Relaxed structures from a DFT study of the aqueous cleavage of the Si-C bond of Si(OH)3-CH2SiH3 (a cluster model of SiC or SiCO) by water (helped by NH3); 3 further explicit waters

They can include metastable forms and fragments. Learned potentials proposed many of the starting structures.

The reactants' complex (1 C, 19 H, 1 N, 7 O and 2 Si atoms, singlet), relaxed in B3LYP-D4 in a continuum of water:
30
pbc="F F F"
O 0.362 0.397 0.077
Si -0.284 -1.081 0.12
O -1.414 -1.241 1.322
O 0.888 -2.212 0.457
C -1.156 -1.519 -1.471
Si -2.554 -0.406 -2.016
O 1.501 1.101 2.37
N -1.008 2.603 0.173
O 3.224 -1.777 -0.963
O 2.429 0.783 -1.498
O -0.457 -0.256 3.722
H 1.139 0.829 1.474
H -1.142 -0.915 2.214
H 1.734 -2.116 -0.042
H -1.546 -2.55 -1.395
H -0.4 -1.527 -2.277
H -3.122 -0.84 -3.322
H -2.093 0.999 -2.179
H -3.664 -0.401 -1.026
H 2.361 0.661 2.442
H -0.444 1.657 0.115
H -0.536 3.259 0.803
H -1.953 2.427 0.53
H -1.085 3.031 -0.755
H 3.256 -2.3 -1.779
H 3.016 -0.853 -1.257
H -1.041 0.388 4.15
H 1.606 0.671 -0.927
H 2.1 0.91 -2.4
H 0.284 0.28 3.339

The products' complex (1 C, 19 H, 1 N, 7 O and 2 Si atoms, singlet), relaxed in B3LYP-D4 in a continuum of water:
30
pbc="F F F"
O -2.223 -0.541 -1.856
Si -1.153 -0.97 -0.694
O 0.214 -1.599 -1.34
O -1.949 -2.14 0.136
C 2.442 -0.897 1.514
Si 1.143 -0.971 2.856
O 1.515 0.424 -2.656
N -2.385 1.188 2.099
O -0.732 0.282 0.262
O -0.954 0.833 -3.844
O 1.234 2.008 -0.48
H -1.844 -0.034 -2.62
H 0.798 -0.971 -1.831
H -1.558 -2.447 0.968
H 2.009 -0.52 0.576
H 3.266 -0.231 1.813
H 0.577 0.37 3.153
H 0.025 -1.88 2.492
H 1.736 -1.492 4.12
H 2.397 0.405 -3.058
H 1.55 1.088 -1.919
H -2.562 0.471 2.807
H -3.297 1.475 1.735
H -1.995 1.996 2.591
H 2.859 -1.9 1.326
H -1.396 0.644 0.971
H -0.015 0.72 -3.566
H -1.016 0.397 -4.708
H 0.821 2.857 -0.693
H 0.494 1.435 -0.152

An intermediate (1 C, 19 H, 1 N, 7 O and 2 Si atoms, singlet), relaxed in B3LYP-D4 in a continuum of water:
30
pbc="F F F"
O 0.29 1.353 1.099
Si 0.559 -0.261 0.61
O 1.899 0.311 -0.444
O -0.159 -0.914 -0.804
C 1.68 -1.371 1.654
Si 1.836 -3.106 0.989
O -0.467 2.984 -1.043
N -2.318 0.838 -1.396
O 1.418 1.73 -2.654
O -3.235 0.635 1.273
O -0.938 -0.706 1.506
H -0.421 1.431 1.752
H 2.608 0.747 0.048
H 0.436 -0.879 -1.568
H 2.701 -0.955 1.704
H 1.298 -1.447 2.685
H 2.728 -3.95 1.833
H 0.512 -3.786 0.939
H 2.397 -3.119 -0.389
H -0.174 2.511 -0.229
H -1.776 1.731 -1.407
H -2.916 0.761 -2.222
H -1.625 0.06 -1.354
H -2.881 0.802 -0.519
H 1.65 1.192 -1.843
H 2.226 2.215 -2.878
H -3.964 0.045 1.518
H 0.195 2.693 -1.713
H -2.4 0.102 1.418
H -1.16 -1.646 1.437
